Relaxed surfaces of TaCu3S4 (P-43m)

Miller indices refer to the conventional cell with roughly a = 5.5 Å. A slab's termination, or an adsorbate's site, needn't be the most stable one. Unless it was free, the lattice is the bulk crystal's, which may come from another functional.

A (100) slab (18 Cu, 24 S and 6 Ta atoms), relaxed in r2SCAN:
48
Lattice="7.769 0 0 0 7.769 0 0 0 31.3806" pbc="T T F"
Cu 0 0 7.739
S 0 1.891 8.903
S 3.885 1.93 8.893
S 3.885 5.839 8.893
S 0 5.878 8.903
Ta 3.885 3.885 10.086
Cu 1.997 1.889 10.229
Cu 5.772 1.889 10.229
Cu 1.997 5.88 10.229
Cu 5.772 5.88 10.229
Ta 0 0 10.29
S 2.021 3.885 11.473
S 5.748 3.885 11.473
S 1.888 0 11.6
S 5.881 0 11.6
Cu 3.885 3.885 12.879
Cu 0 0 13.002
S 3.885 1.995 14.326
S 3.885 5.774 14.326
S 0 1.878 14.394
S 0 5.891 14.394
Ta 3.885 3.885 15.643
Ta 0 0 15.737
Cu 1.961 1.924 15.69
Cu 5.808 1.924 15.69
Cu 1.961 5.846 15.69
Cu 5.808 5.846 15.69
S 2.007 3.885 16.987
S 5.762 3.885 16.987
S 1.889 0 17.055
S 5.88 0 17.055
Cu 3.885 3.885 18.379
Cu 0 0 18.501
S 3.885 1.997 19.781
S 3.885 5.772 19.781
S 0 1.864 19.907
S 0 5.905 19.907
Ta 3.885 3.885 21.09
Cu 1.995 1.888 21.151
Cu 5.774 1.888 21.151
Cu 1.995 5.881 21.151
Cu 5.774 5.881 21.151
Ta 0 0 21.295
S 1.955 0 22.488
S 5.815 0 22.488
S 1.994 3.885 22.478
S 5.775 3.885 22.478
Cu 3.885 3.885 23.641

A (100) slab (9 Cu, 12 S and 3 Ta atoms), relaxed in r2SCAN with the first 8 atoms held:
24
Lattice="5.4935 0 0 0 5.4935 0 0 0 29.9653" pbc="T T F"
S 4.162 1.331 12.944
S 1.331 4.162 12.944
Ta 0 0 14.275
Cu 2.747 0 14.275
Cu 0 2.747 14.275
S 1.331 1.331 15.606
S 4.162 4.162 15.606
Cu 0 0 17.022
S 4.125 1.368 7.561
S 1.368 4.125 7.561
Ta 0 0 8.761
Cu 2.747 0 8.818
Cu 0 2.747 8.818
S 1.32 1.32 10.144
S 4.173 4.173 10.144
Cu 0 0 11.525
S 4.155 1.338 18.45
S 1.338 4.155 18.45
Ta 0 0 19.745
Cu 2.747 0 19.789
Cu 0 2.747 19.789
S 1.333 1.333 21.158
S 4.161 4.161 21.158
Cu 0 0 22.338

A (110) slab (9 Cu, 12 S and 3 Ta atoms), relaxed in r2SCAN:
24
Lattice="5.4935 0 0 0 7.769 0 0 0 26.5536" pbc="T T F"
S 1.394 4.103 7.501
Cu 0.14 5.887 7.823
S 4.112 2.018 9.389
Ta 5.487 3.836 9.351
Cu 2.739 3.911 9.409
S 4.157 5.785 9.473
Cu 5.417 1.907 11.312
S 1.303 3.816 11.257
Cu 0.026 5.754 11.358
S 1.313 7.735 11.396
S 4.132 1.839 13.277
S 4.159 5.841 13.277
Cu 2.728 7.724 13.277
Ta 5.476 7.736 13.277
Cu 5.417 1.907 15.241
Cu 0.026 5.754 15.195
S 1.313 7.735 15.158
S 1.303 3.816 15.296
Cu 2.739 3.911 17.144
S 4.157 5.785 17.081
S 4.112 2.018 17.165
Ta 5.487 3.836 17.202
Cu 0.14 5.887 18.73
S 1.394 4.103 19.053

A (310) slab (18 Cu, 24 S and 6 Ta atoms), relaxed in r2SCAN with the first 24 atoms held:
48
Lattice="5.4935 0 0 0 17.3721 0 0 0 27.876" pbc="T T F"
S 1.331 0.895 11.74
S 1.331 9.528 11.846
Ta 0 13.898 11.793
Cu 2.747 13.898 11.793
S 4.162 15.582 12.635
Cu 0 2.606 12.662
S 4.162 7.002 12.688
Cu 0 11.292 12.662
Ta 0 8.686 13.53
Cu 2.747 8.686 13.53
S 1.331 13.056 13.477
S 1.331 4.316 13.583
S 4.162 1.79 14.425
Cu 0 6.08 14.399
S 4.162 10.37 14.372
Cu 0 14.766 14.399
S 1.331 7.844 15.214
Ta 0 3.474 15.267
Cu 2.747 3.474 15.267
S 1.331 16.477 15.321
Cu 0 0.869 16.136
S 4.162 5.159 16.11
Cu 0 9.555 16.136
S 4.162 13.951 16.163
Cu 0.163 0.732 7.728
S 1.432 2.434 8.283
S 4.192 17.362 9.216
Cu 0.013 13.091 9.385
Ta 0.029 1.783 10.05
Cu 2.772 1.677 10.061
S 1.357 14.74 10.058
S 4.141 3.359 10.907
S 4.147 12.178 10.9
Cu 0.006 16.526 10.957
Cu 0.022 7.841 11.133
S 1.348 2.595 16.871
S 1.321 11.235 17.045
Cu 2.748 15.628 16.992
Ta 0.003 15.644 17.053
S 4.168 8.681 17.813
S 4.141 17.317 17.785
Cu 0 13.001 17.859
S 1.357 14.727 18.634
Cu 2.754 10.359 18.684
Ta 0.005 10.403 18.767
Cu 0.168 7.89 19.259
S 4.131 12.047 19.505
S 1.407 9.371 20.318

A (311) slab (21 Cu, 28 S and 7 Ta atoms), relaxed in r2SCAN with the first 21 atoms held:
56
Lattice="7.769 0 0 3.8845 12.8835 0 0 0 26.444" pbc="T T F"
Cu 3.885 0 11.139
Cu 1.942 6.442 11.139
Cu 5.827 6.442 11.139
Ta 7.769 4.685 11.967
S 3.885 7.063 12.318
S 2.002 0.604 12.419
S 5.767 0.604 12.419
S 7.769 6.956 12.368
Cu 1.942 2.928 12.795
Cu 5.827 2.928 12.795
Cu 3.885 9.37 12.795
Ta 3.885 1.171 13.623
S 3.885 3.442 14.025
S 7.769 3.549 13.974
S 5.767 9.973 14.075
S 9.771 9.973 14.075
Cu 7.769 5.856 14.452
Cu 5.827 12.298 14.452
Cu 9.711 12.298 14.452
Ta 3.885 10.541 15.28
S 3.885 0.036 15.631
S 5.776 11.337 7.55
S 9.762 11.337 7.55
S 7.769 1.841 8.018
Cu 3.885 7.165 8.038
Cu 1.772 0.607 8.276
Cu 5.997 0.607 8.276
Ta 7.769 11.774 8.596
S 3.885 1.151 9.115
S 5.781 7.68 9.096
S 9.757 7.68 9.096
Cu 5.775 10.074 9.483
Cu 9.763 10.074 9.483
Cu 7.769 3.197 9.706
Ta 3.885 8.25 10.344
S 7.769 10.601 10.615
S 1.866 4.085 10.751
S 5.903 4.085 10.751
S 3.885 10.507 10.769
S 5.903 6.483 15.75
S 9.635 6.483 15.75
S 3.885 12.853 15.693
Cu 3.885 2.369 16.109
Cu 5.872 8.816 16.103
Cu 9.666 8.816 16.103
Ta 7.769 7.03 17.016
S 7.769 9.305 17.332
S 3.885 9.421 17.331
S 2.055 2.896 17.419
S 5.714 2.896 17.419
Cu 3.885 11.643 17.569
Cu 1.952 5.189 17.719
Cu 5.818 5.189 17.719
Ta 3.885 3.453 18.609
S 3.885 5.667 18.945
S 7.769 5.747 18.899
